Relaxed structures: amorphous SiO2/HfO2 with an oxide layer of 50% Ce and 50% Yb

Each slab has the added oxide between SiO2 below and HfO2 above. Learned potentials melted, quenched and relaxed it. DFT then relaxed only its middle, for up to 12 steps.

A slab (Ce4Hf24O110Si24Yb4), relaxed in r2SCAN:
166
Lattice="10.5 0 0 0 10.5 0 0 0 29" pbc="T T F"
O 0.666 5.363 5.097
O 9.705 2.914 5.179
O 4.953 0.424 5.537
O 2.442 7.147 5.466
O 10.183 0.298 5.606
O 7.594 1.298 5.617
O 0.193 8.203 5.703
O 2.316 9.972 5.703
Si 10.303 4.247 5.912
O 4.221 5.457 5.945
Si 0.956 6.766 5.92
Si 9.18 1.547 5.955
O 5.508 2.968 6.073
Si 6.073 1.426 6.219
O 6.653 5.391 6.21
O 4.506 8.368 6.165
Si 0.749 9.684 6.169
Si 3.874 9.891 6.24
O 9.153 5.271 6.371
Si 3.725 6.947 6.402
Si 5.353 4.503 6.59
O 0.578 3.699 7.233
Si 7.882 5.614 7.216
O 0.909 6.389 7.519
O 9.308 1.839 7.554
O 6.154 0.969 7.785
O 0.769 9.697 7.802
O 3.804 10.355 7.804
O 7.91 7.113 7.866
O 3.369 6.848 7.999
O 5.13 4.514 8.211
Si 10.492 2.656 8.329
O 7.689 4.542 8.437
O 1.204 1.643 8.707
Si 2.011 6.292 8.705
Si 4.909 0.551 8.754
Si 0.831 0.091 9.206
Si 6.322 4.774 9.319
O 2.187 4.865 9.463
Si 7.756 7.319 9.478
O 4.389 1.853 9.588
O 9.596 3.033 9.621
O 1.572 7.309 9.825
O 6.5 6.306 9.885
O 7.583 8.866 9.877
O 5.419 10.091 9.941
O 9.982 0.441 10.103
O 9.166 6.878 10.118
O 7.567 1.116 10.252
O 1.697 9.78 10.35
Si 9.046 1.734 10.453
O 6.095 3.703 10.499
Si 6.9 10.134 10.598
Si 4.875 2.679 10.902
Si 2.245 4.366 11.01
Si 1.652 8.29 11.071
O 0.984 3.418 11.308
O 3.622 3.608 11.341
Si 9.484 6.866 11.72
O 9.075 2.469 11.957
O 9.649 5.255 11.966
O 0.331 7.85 11.966
O 3.004 7.955 11.951
O 2.216 5.55 12.11
Si 10.174 3.758 12.223
O 6.925 10.163 12.199
O 5.218 1.929 12.282
O 8.261 7.475 12.523
Si 3.196 6.596 12.895
O 4.561 5.827 13.289
Yb 7.138 1.655 13.403
O 0.115 3.673 13.728
Yb 7.459 8.877 13.8
O 1.97 9.868 13.758
Yb 4.662 3.765 14.033
O 5.183 8.383 14.044
Ce 3.942 0.076 14.197
O 6.555 3.29 14.343
O 3.225 2.129 14.415
O 2.604 6.909 14.382
O 8.552 0.304 14.469
O 5.973 0.377 14.896
O 9.557 7.656 14.859
Ce 1.173 8.416 15.018
Ce 1.389 3.349 15.369
Si 9.453 0.688 15.748
Ce 4.874 7.21 15.654
O 10.218 2.061 15.766
O 7.002 8.346 15.84
O 3.501 4.49 15.857
O 3.331 9.223 15.966
O 0.027 9.987 16.016
Hf 8.405 6.942 16.244
O 0.309 4.98 16.292
O 6.689 5.757 16.278
Yb 6.524 10.229 17.014
O 8.654 0.516 17.209
O 4.682 0.731 17.519
O 1.674 3.127 17.73
O 8.895 8.283 17.711
O 1.407 8.351 17.691
O 5.272 3.377 17.837
O 8.748 5.763 17.829
O 5.17 8.643 17.755
O 1.622 0.379 17.925
O 8.604 3.336 17.906
Hf 3.462 4.391 17.851
Hf 6.95 4.541 17.987
Hf 3.338 9.816 18.018
O 4.544 6.066 18.055
Hf 10.363 9.791 18.095
Hf 10.485 4.597 18.21
O 1.933 5.561 18.511
O 6.832 0.831 19.022
Hf 1.631 1.852 19.346
Hf 5.089 1.879 19.263
Hf 8.492 1.923 19.304
Hf 5.305 7.42 19.344
O 10.197 0.796 19.425
O 6.836 6.025 19.364
Hf 8.585 7.179 19.4
Hf 1.484 7.253 19.368
O 3.402 0.696 19.65
O 10.317 6.085 19.634
O 3.39 3.277 19.717
O 3.352 8.337 19.684
O 6.882 3.283 19.833
O 10.484 3.265 19.807
O 6.966 8.497 19.842
O 10.366 8.598 19.816
O 1.64 7.366 21.439
O 5.134 7.364 21.45
O 8.633 7.366 21.443
O 1.631 2.115 21.457
O 5.134 2.113 21.452
O 8.633 2.117 21.452
O 1.639 4.641 21.642
O 5.137 4.64 21.642
O 8.637 4.644 21.64
O 1.637 9.896 21.636
O 5.138 9.892 21.649
O 8.635 9.894 21.643
Hf 3.387 3.525 21.936
Hf 6.887 3.527 21.931
Hf 10.386 3.529 21.937
Hf 3.386 8.778 21.928
Hf 6.887 8.778 21.933
Hf 10.386 8.781 21.922
Hf 1.636 0.86 23.037
Hf 5.137 0.863 23.038
Hf 8.637 0.865 23.036
Hf 1.639 6.117 23.025
Hf 5.138 6.111 23.033
Hf 8.638 6.116 23.028
O 3.386 2.157 23.412
O 6.884 2.158 23.407
O 10.38 2.161 23.414
O 3.381 7.409 23.403
O 6.89 7.406 23.405
O 10.388 7.412 23.393
O 3.389 4.967 23.458
O 6.888 4.965 23.456
O 10.389 4.972 23.456
O 3.383 10.215 23.456
O 6.889 10.215 23.464
O 10.389 10.217 23.453

A slab (Ce4Hf24O110Si24Yb4), relaxed in r2SCAN:
166
Lattice="10.5 0 0 0 10.5 0 0 0 30" pbc="T T F"
O 9.567 7.525 5.449
O 6.724 8.22 5.427
O 1.742 6.793 5.904
O 4.538 7.1 5.948
Si 8.147 7.855 6.217
Si 0.199 6.823 6.427
Si 5.357 8.448 6.366
O 7.968 3.675 6.597
O 10.166 5.298 6.676
Si 3.17 6.574 6.677
O 4.016 9.436 6.708
O 6.979 1.038 6.889
O 5.403 3.307 6.877
O 3.407 5.007 6.928
O 8.493 9.266 6.999
O 7.877 6.436 7.061
Si 6.842 2.643 7.225
Si 8.683 5.002 7.283
O 6.141 8.973 7.723
Si 7.304 10.127 7.71
Si 4.506 4.257 7.844
O 0.11 7.643 7.829
O 3.148 7.397 8.081
Si 3.329 9.028 8.156
O 1.824 9.548 8.406
O 6.963 2.756 8.835
O 5.345 5.358 8.757
O 3.683 3.305 8.855
O 8.854 4.557 8.856
Si 0.592 8.653 8.993
O 7.638 0.006 9.237
O 9.391 1.949 9.482
O 4.172 9.455 9.472
O 10.077 9.801 9.476
Si 8.329 3.218 9.623
Si 9.013 0.418 9.94
O 1.012 7.623 10.171
Si 5.165 5.731 10.346
Si 3.338 3.377 10.432
O 4.389 7.131 10.613
O 6.599 8.444 10.603
O 9.022 7.04 10.712
Si 4.96 8.653 10.657
O 1.863 3.999 10.809
O 4.332 4.552 11.015
O 6.616 5.91 11.099
O 3.51 2.024 11.229
O 8.058 3.51 11.182
Si 7.522 7.277 11.295
Si 0.041 7.106 11.353
O 8.544 0.381 11.506
O 0.499 5.739 12.099
O 4.649 9.371 12.08
Si 1.344 4.372 12.294
O 0.11 8.297 12.431
Si 7.418 3.543 12.681
O 5.87 3.297 12.8
O 0.402 3.172 12.868
O 7.718 7.561 12.883
Si 8.59 0.824 13.036
Yb 4.061 2.305 13.206
O 10.167 0.695 13.408
O 2.569 4.404 13.425
O 8.134 2.279 13.476
O 7.937 4.736 13.68
Si 4.451 9.559 13.671
Si 0.558 1.987 13.982
O 7.785 10.303 14.031
O 4.74 0.57 14.217
O 2.055 1.427 14.161
O 2.999 9.105 14.175
O 4.579 5.824 14.339
Ce 9.851 8.796 14.258
Ce 6.588 6.372 14.389
O 5.653 8.732 14.476
Si 3.455 4.733 14.844
O 4.14 3.3 15.177
Si 6.878 9.564 15.227
O 10.384 2.441 15.365
O 10.453 7.208 15.404
O 7.863 8.308 15.573
Hf 2.253 10.333 15.581
O 0.35 9.938 15.741
Ce 8.709 3.652 15.911
O 2.685 5.317 16.113
O 7.369 5.705 16.269
O 6.463 10.436 16.491
Yb 5.061 1.826 16.577
O 6.789 3.103 16.575
Yb 1.612 7.002 16.725
O 3.187 0.87 16.937
O 10.034 5.056 16.884
O 2.675 8.844 16.94
Yb 8.951 7.046 17.013
O 0.295 7.989 18.182
O 4.629 3.277 18.322
O 8.639 3.34 18.375
Ce 6.563 4.603 18.451
O 8.244 8.568 18.452
O 4.978 8.724 18.542
Hf 3.313 9.976 18.547
O 8.422 0.576 18.633
O 5.082 0.75 18.561
O 1.417 3.317 18.599
O 1.518 5.863 18.601
O 4.693 5.903 18.558
O 1.281 0.256 18.739
O 8.451 5.917 18.762
Hf 10.236 4.53 18.907
Hf 6.643 9.89 18.878
Hf 3.091 4.54 18.964
Hf 10.015 9.791 18.964
O 2.882 8.371 19.873
Hf 4.786 7.285 20.037
Hf 1.38 1.883 20.074
Hf 4.87 2.035 20.119
Hf 8.413 2.022 20.059
O 6.631 3.125 20.096
Hf 1.206 7.255 20.097
Hf 8.23 7.303 20.197
O 3.206 0.623 20.43
O 3.144 3.144 20.417
O 10.149 3.083 20.364
O 6.584 8.465 20.37
O 6.633 0.632 20.55
O 10.195 5.834 20.546
O 6.531 5.954 20.496
O 10.021 8.465 20.493
O 10.086 0.625 20.571
O 3.111 5.883 20.574
O 1.351 1.778 22.2
O 4.863 1.78 22.197
O 8.356 1.785 22.197
O 1.36 7.028 22.192
O 4.855 7.03 22.195
O 8.355 7.033 22.192
O 1.357 4.499 22.388
O 4.856 4.501 22.385
O 8.356 4.506 22.392
O 1.354 9.751 22.39
O 4.856 9.752 22.394
O 8.355 9.756 22.389
Hf 3.105 0.365 22.68
Hf 6.606 0.371 22.682
Hf 10.105 0.371 22.681
Hf 3.106 5.617 22.675
Hf 6.605 5.619 22.675
Hf 10.107 5.617 22.675
Hf 1.355 3.032 23.783
Hf 4.857 3.033 23.779
Hf 8.356 3.033 23.784
Hf 1.355 8.278 23.778
Hf 4.855 8.28 23.781
Hf 8.354 8.283 23.777
O 3.108 1.736 24.15
O 6.605 6.987 24.149
O 10.108 6.987 24.146
O 6.61 1.738 24.157
O 10.103 1.737 24.158
O 3.107 4.178 24.205
O 6.603 4.181 24.204
O 10.107 4.18 24.207
O 3.106 6.984 24.15
O 3.102 9.427 24.209
O 6.606 9.429 24.207
O 10.104 9.428 24.205

A slab (Ce4Hf24O110Si24Yb4), relaxed in r2SCAN:
166
Lattice="10.5 0 0 0 10.5 0 0 0 29" pbc="T T F"
O 8.241 4.316 5.01
O 5.349 4.508 5.142
O 0.232 5.026 5.129
O 10.277 2.437 5.531
O 2.716 5.594 5.543
O 0.695 7.567 5.599
Si 9.689 3.949 5.715
Si 6.854 4.629 5.824
O 0.072 10.287 5.778
Si 1.188 6.043 5.947
O 8.18 1.117 5.972
O 2.595 9.152 5.958
Si 3.985 4.705 6.068
O 5.634 1.477 6.191
Si 9.772 1.103 6.33
O 3.477 3.138 6.306
O 6.851 6.189 6.334
Si 0.996 9.025 6.266
O 5.046 8.304 6.771
Si 7.044 1.832 6.886
Si 4.295 1.884 7.004
O 6.988 3.467 6.976
Si 3.743 9.258 7.108
O 3.729 0.395 7.321
O 9.613 4.097 7.343
O 4.532 5.652 7.318
Si 5.669 6.847 7.274
O 0.929 5.877 7.558
O 0.747 9.041 7.877
O 9.845 1.242 7.981
O 7.288 1.22 8.383
O 4.702 2.615 8.388
Si 10.188 5.199 8.381
O 3.22 8.6 8.501
O 8.946 6.193 8.665
O 6.398 7.083 8.699
Si 1.761 8.796 9.121
Si 8.74 1.052 9.199
Si 7.622 6.495 9.569
Si 3.879 3.035 9.739
O 0.191 4.516 9.746
O 2.844 4.325 9.929
O 1.459 7.442 9.925
O 8.892 10.023 9.853
O 2.921 1.808 10.116
O 1.841 9.979 10.213
O 8.934 2.141 10.346
O 7.143 5.109 10.307
O 7.942 7.637 10.642
O 5.077 3.327 10.776
Si 1.452 4.526 10.757
Si 8.841 8.918 11.05
Si 2.745 0.499 11.076
Si 6.19 4.336 11.37
Si 1.136 7.436 11.52
O 4.239 0.181 11.596
O 10.235 8.265 11.58
O 1.143 3.298 11.796
O 1.17 5.784 11.758
Yb 9.248 3.082 12.167
O 7.063 3.312 12.324
O 1.82 0.905 12.361
O 8.149 9.569 12.359
O 5.539 5.321 12.48
O 2.161 7.923 12.62
Si 1.82 2.38 13.025
O 9.167 1.38 13.194
Ce 5.19 1.244 13.257
Si 8.486 0.024 13.616
O 3.301 2.745 13.61
O 8.833 4.841 13.795
O 0.842 2.681 14.254
Ce 6.457 4.57 14.277
O 7.074 0.282 14.382
Yb 2.174 6.951 14.485
O 4.304 10.47 14.452
O 10.065 7.196 14.614
O 9.327 9.76 14.817
Si 8.994 5.981 14.939
O 5.817 2.631 15.046
O 7.438 6.49 15.182
O 1.384 8.76 15.372
O 3.907 7.485 15.456
Si 10.28 8.624 15.48
O 1.962 5.141 15.701
Hf 2.134 2.977 15.802
O 5.404 4.949 16.134
O 2.379 1.044 16.154
Ce 3.409 9.731 16.207
O 9.56 5.36 16.345
Yb 7.269 10.369 16.491
Hf 5.533 6.987 16.561
O 5.743 8.957 16.561
O 9.772 8.5 16.999
Hf 5.492 3.029 17.111
O 0.749 3.322 17.142
O 5.654 0.958 17.448
O 3.502 3.232 17.461
Hf 1.007 5.352 17.492
O 7.379 3.552 17.571
O 8.607 0.672 17.937
O 7.164 6.784 17.887
O 1.827 7.198 17.878
Hf 8.417 5.231 18.074
O 4.593 6.876 18.308
Yb 10.393 1.934 18.516
O 3.412 10.066 18.468
O 10.06 6.244 18.733
Hf 0.199 8.216 18.809
O 0.399 10.294 18.96
O 9.274 3.705 19.149
O 2.109 4.959 19.146
Hf 5.278 0.044 19.246
O 5.426 3.226 19.157
O 6.807 9.235 19.181
O 1.767 2.001 19.563
Hf 3.401 3.357 19.573
Hf 3.032 6.841 19.616
Hf 8.423 10.35 19.77
Hf 2.182 0.035 19.944
Hf 7.473 3.056 19.877
O 7.295 5.129 19.903
Ce 6.351 7.06 19.902
O 6.778 1.161 20.058
O 1.761 8.423 20.1
O 4.04 1.316 20.329
O 9.297 8.559 20.264
O 9.3 1.575 20.393
O 4.228 5.23 20.381
O 4.494 8.443 20.352
O 2.872 3.294 21.942
O 8.121 3.288 21.943
O 2.871 6.789 21.942
O 8.12 6.791 21.942
O 2.87 10.288 21.941
O 8.12 10.29 21.943
O 0.151 3.289 22.138
O 5.4 3.289 22.14
O 0.149 6.785 22.139
O 5.399 6.791 22.137
O 0.147 10.287 22.139
O 5.4 10.29 22.139
Hf 4.288 1.538 22.423
Hf 9.536 1.539 22.425
Hf 4.286 5.04 22.425
Hf 9.536 5.036 22.425
Hf 4.286 8.54 22.424
Hf 9.535 8.536 22.424
Hf 1.624 3.288 23.528
Hf 6.873 3.288 23.529
Hf 1.623 6.786 23.529
Hf 6.872 6.789 23.527
Hf 1.622 10.287 23.526
Hf 6.874 10.289 23.53
O 2.92 1.54 23.894
O 8.17 1.542 23.9
O 2.919 5.042 23.901
O 8.167 5.04 23.897
O 0.479 8.537 23.949
O 2.921 8.539 23.899
O 8.171 8.539 23.901
O 0.478 1.539 23.951
O 5.728 1.538 23.954
O 0.477 5.037 23.955
O 5.726 5.04 23.952
O 5.729 8.541 23.951

A slab (Ce4Hf24O110Si24Yb4), relaxed in r2SCAN:
166
Lattice="10.5 0 0 0 10.5 0 0 0 29" pbc="T T F"
O 6.974 1.133 5.056
O 4.211 0.313 5.237
O 9.504 0.503 5.246
O 8.792 3.213 5.246
O 1.548 0.157 5.281
Si 8.408 1.641 5.645
O 10.424 8.464 5.774
Si 5.689 0.572 5.907
O 9.564 5.928 5.894
Si 0.152 10.073 5.94
Si 2.854 0.858 5.953
O 3.076 2.492 6.028
Si 8.686 4.574 6.191
O 7.142 5.053 6.173
O 6.045 9.573 6.401
Si 9.586 7.378 6.671
O 4.683 4.481 6.79
O 8.088 7.968 6.771
O 5.433 1.809 6.944
Si 4.251 2.934 7.089
Si 5.97 5.375 7.237
O 8.391 1.663 7.28
O 5.741 6.997 7.316
Si 6.633 8.383 7.314
O 2.651 0.529 7.563
O 0.504 2.255 7.618
O 0.215 10.229 7.575
O 9.149 4.119 7.685
Si 9.465 2.589 8.082
Si 1.196 0.878 8.197
O 10.138 7.206 8.205
O 3.826 2.789 8.629
O 6.43 4.784 8.673
O 6.766 9.087 8.756
O 3.746 5.395 9.12
O 1.982 7.409 9.233
O 9.308 2.29 9.65
Si 0.44 7.035 9.578
O 4.402 7.961 9.736
O 1.082 0.947 9.811
Si 3.926 3.929 9.839
Si 3.289 6.775 9.919
Si 5.95 8.316 10.012
Si 6.612 5.221 10.194
O 0.293 5.573 10.194
O 6.585 6.831 10.339
Si 10.383 1.637 10.704
O 10.449 8.122 10.739
O 5.37 4.285 10.819
O 7.949 4.801 11.044
O 2.999 3.56 11.066
O 6.024 9.243 11.322
O 9.497 0.457 11.431
O 3.02 6.189 11.394
Yb 1.267 4.584 11.688
O 0.308 2.729 11.757
Si 10.17 7.816 12.293
O 6.273 1.135 12.427
O 8.652 7.172 12.412
Si 8.166 5.643 12.512
Si 6.306 10.029 12.684
Ce 7.161 2.966 12.906
Yb 4.286 5.149 12.862
Si 9.249 10.479 12.937
O 0.662 6.719 12.954
O 6.681 5.289 13.089
O 10.254 9.194 13.248
O 7.819 9.76 13.176
O 9.212 4.73 13.354
O 4.392 7.112 13.387
O 5.183 3.252 13.828
O 2.299 4.534 13.82
O 2.591 1.165 13.913
O 9.255 1.295 13.9
O 5.419 9.516 13.975
Si 4.503 8.197 14.491
Ce 0.533 5.515 14.765
O 3.045 8.693 15.13
Ce 2.528 2.452 15.152
O 7.308 3.106 15.203
Si 5.668 3.404 15.435
O 0.328 3.586 15.511
Hf 9.397 2.125 15.743
O 5.292 7.735 15.836
O 8.546 8.428 15.769
O 5.05 4.813 15.857
O 0.571 1.074 16.121
O 4.851 2.221 16.196
O 0.891 7.032 16.247
Ce 10.304 9.163 16.175
Yb 6.65 9.356 16.302
O 8.224 0.65 16.417
Si 3.224 9.135 16.689
O 4.429 10.195 16.776
O 1.909 9.844 17.348
Yb 4.811 6.144 17.484
O 2.685 5.144 17.776
O 3.28 7.884 17.804
O 9.758 2.464 17.939
O 2.825 2.173 17.987
O 6.716 5.261 18.003
O 9.894 5.268 18.011
O 6.735 7.92 18.014
Hf 4.83 1.335 18.118
O 9.898 7.82 18.142
O 6.554 2.485 18.197
O 9.879 10.408 18.171
O 6.466 10.495 18.153
Hf 1.052 1.12 18.301
Hf 1.12 6.332 18.272
Hf 8.139 1.105 18.526
Hf 8.225 6.434 18.516
Hf 2.924 3.81 19.441
O 4.625 4.898 19.43
O 4.42 10.257 19.482
Hf 9.91 3.811 19.586
Hf 6.412 3.931 19.582
Hf 6.316 9.04 19.63
Hf 2.966 8.936 19.661
Hf 9.939 9.088 19.698
O 1.176 4.899 19.783
O 1.285 10.198 19.797
O 1.057 2.391 19.946
O 8.232 4.973 19.945
O 1.266 7.605 19.942
O 8.154 10.147 19.94
O 4.643 2.44 19.952
O 8.283 2.429 20.094
O 8.192 7.658 20.118
O 4.699 7.775 20.102
O 2.93 3.572 21.708
O 6.441 3.569 21.71
O 9.938 3.571 21.711
O 2.934 8.819 21.703
O 6.442 8.819 21.704
O 9.937 8.82 21.704
O 2.932 1.042 21.902
O 6.438 1.042 21.9
O 9.934 1.043 21.905
O 2.936 6.291 21.903
O 6.434 6.29 21.899
O 9.933 6.29 21.903
Hf 1.184 2.158 22.194
Hf 4.685 2.156 22.187
Hf 8.186 2.16 22.192
Hf 1.184 7.405 22.185
Hf 4.686 7.406 22.188
Hf 8.185 7.408 22.186
Hf 2.933 4.82 23.294
Hf 6.434 4.822 23.294
Hf 9.934 4.821 23.296
Hf 2.933 10.067 23.289
Hf 6.437 10.071 23.29
Hf 9.934 10.068 23.291
O 1.183 0.713 23.72
O 4.685 0.715 23.712
O 8.184 0.717 23.719
O 1.186 3.524 23.67
O 4.681 3.525 23.658
O 8.19 3.525 23.669
O 1.183 5.967 23.717
O 4.686 5.968 23.72
O 8.181 5.969 23.717
O 1.187 8.771 23.66
O 4.686 8.774 23.658
O 8.188 8.774 23.661

A slab (Ce4Hf24O110Si24Yb4), relaxed in r2SCAN:
166
Lattice="10.5 0 0 0 10.5 0 0 0 30" pbc="T T F"
O 3.003 5.303 5.496
O 2.218 7.992 5.529
O 0.328 6.162 5.729
O 0.389 10.054 5.766
O 3.948 2.685 6.05
Si 1.937 6.441 6.034
O 3.007 0.001 6.059
O 8.006 0.011 6.187
Si 4.059 4.326 6.342
O 5.602 4.932 6.276
O 9.13 8.247 6.255
Si 1.809 9.397 6.291
O 8.254 5.712 6.494
Si 9.46 9.825 6.55
Si 9.542 6.713 6.607
Si 3.913 1.186 6.768
O 5.473 0.71 6.924
Si 6.841 5.403 7.273
Si 6.946 0.243 7.43
O 2.064 6.485 7.659
O 3.537 4.511 7.822
O 1.465 8.93 7.854
O 9.767 10.467 8.04
O 6.519 6.773 8.097
O 10.076 6.903 8.133
O 3.166 1.264 8.214
O 7.048 4.171 8.329
O 6.835 9.361 8.3
O 7.665 1.368 8.381
Si 1.074 7.456 8.494
Si 9.141 1.09 9.056
Si 6.793 7.977 9.155
O 10.055 2.446 9.292
Si 3.631 4.01 9.356
O 5.027 3.232 9.607
Si 2.718 1.129 9.744
Si 6.546 3.774 9.847
O 2.538 2.875 9.93
O 1.207 7.177 10.071
O 8.096 7.805 10.091
O 5.449 8.304 10.059
O 3.681 0.016 10.395
O 1.25 1.05 10.359
O 0.611 4.481 10.412
O 3.475 5.239 10.356
O 8.779 0.467 10.489
Si 0.67 2.76 10.484
O 7.319 2.654 10.71
O 6.166 0.255 10.793
O 6.525 5.066 10.852
Si 4.997 9.64 10.907
Si 0.709 5.963 11.083
Si 7.455 1.111 11.189
Si 8.566 7.59 11.634
O 9.776 6.506 11.678
Si 3.345 5.266 11.989
O 0.269 2.614 12.068
Si 6.243 5.708 12.326
O 1.875 5.91 12.252
O 7.198 7.069 12.409
O 8.94 8.943 12.43
O 4.702 9.178 12.396
O 4.652 6.112 12.453
O 3.44 3.745 12.584
O 7.798 0.951 12.745
Si 8.751 10.275 13.379
Si 0.412 1.929 13.537
O 10.232 0.424 13.595
O 6.62 4.984 13.692
O 4.604 1.528 13.833
O 2.069 1.734 13.787
Si 3.474 2.685 13.84
Yb 3.676 10.075 13.898
O 10.213 2.809 14.681
O 2.568 8.47 14.735
O 7.853 9.845 14.65
Ce 6.632 7.86 14.874
O 3.631 3.531 15.204
O 5.192 9.404 15.23
O 7.173 2.646 15.518
Yb 6.344 0.74 15.797
Ce 6.06 4.405 15.788
O 5.298 6.608 15.874
O 8.392 7.488 16.028
Ce 2.812 7.954 16.603
Ce 9.36 2.571 16.675
O 0.957 9.234 16.806
O 8.11 0.713 17.028
O 4.504 0.985 16.98
O 0.973 1.924 17.006
Yb 3.089 2.648 17.092
O 7.844 4.641 17.123
O 0.989 6.541 17.06
Hf 9.991 7.928 17.073
O 4.938 4.065 17.632
Yb 1 0.189 18.514
O 3.07 9.334 18.453
O 9.505 9.295 18.54
O 2.59 4.17 18.677
O 9.931 4.203 18.678
O 6.275 9.407 18.665
O 2.908 6.719 18.784
O 9.679 6.782 18.79
O 2.841 1.454 18.925
O 6.298 1.479 18.872
O 9.65 1.478 18.875
Hf 8.107 5.43 18.907
O 6.249 6.393 18.886
Hf 4.587 0.209 18.962
Hf 7.959 0.189 19.031
Hf 1.028 5.481 19.027
Hf 4.442 5.384 19.079
O 7.827 3.912 20.142
O 1.036 9.178 20.216
Hf 9.827 2.821 20.336
Hf 6.27 8.034 20.273
Hf 2.818 8.164 20.281
Hf 6.23 2.674 20.424
Hf 2.644 2.807 20.389
O 4.585 3.928 20.407
Hf 9.733 8.165 20.357
O 4.542 9.209 20.508
O 1.007 4.033 20.59
O 7.993 9.221 20.558
O 1.017 6.685 20.687
O 8.059 6.688 20.747
O 4.543 1.399 20.793
O 8.002 1.445 20.816
O 0.986 1.528 20.775
O 4.511 6.686 20.779
O 2.768 2.595 22.435
O 6.265 2.595 22.431
O 9.766 2.597 22.432
O 2.769 7.842 22.418
O 6.272 7.846 22.417
O 9.775 7.843 22.416
O 2.77 0.068 22.622
O 6.269 0.069 22.626
O 9.771 0.069 22.62
O 2.772 5.313 22.618
O 6.27 5.316 22.61
O 9.77 5.315 22.616
Hf 1.02 1.184 22.914
Hf 4.519 1.185 22.918
Hf 8.021 1.185 22.915
Hf 1.022 6.43 22.898
Hf 4.521 6.432 22.897
Hf 8.021 6.433 22.896
Hf 2.771 3.848 24.016
Hf 9.768 3.849 24.014
Hf 6.269 3.851 24.011
Hf 2.77 9.091 24.006
Hf 6.271 9.093 24.008
Hf 9.772 9.092 24.003
O 1.016 2.55 24.388
O 4.521 2.553 24.392
O 8.018 2.555 24.387
O 1.02 4.993 24.432
O 4.521 4.997 24.432
O 8.017 4.999 24.43
O 1.02 7.794 24.374
O 4.524 7.8 24.369
O 8.023 7.8 24.369
O 1.02 10.236 24.436
O 4.517 10.24 24.441
O 8.023 10.241 24.436
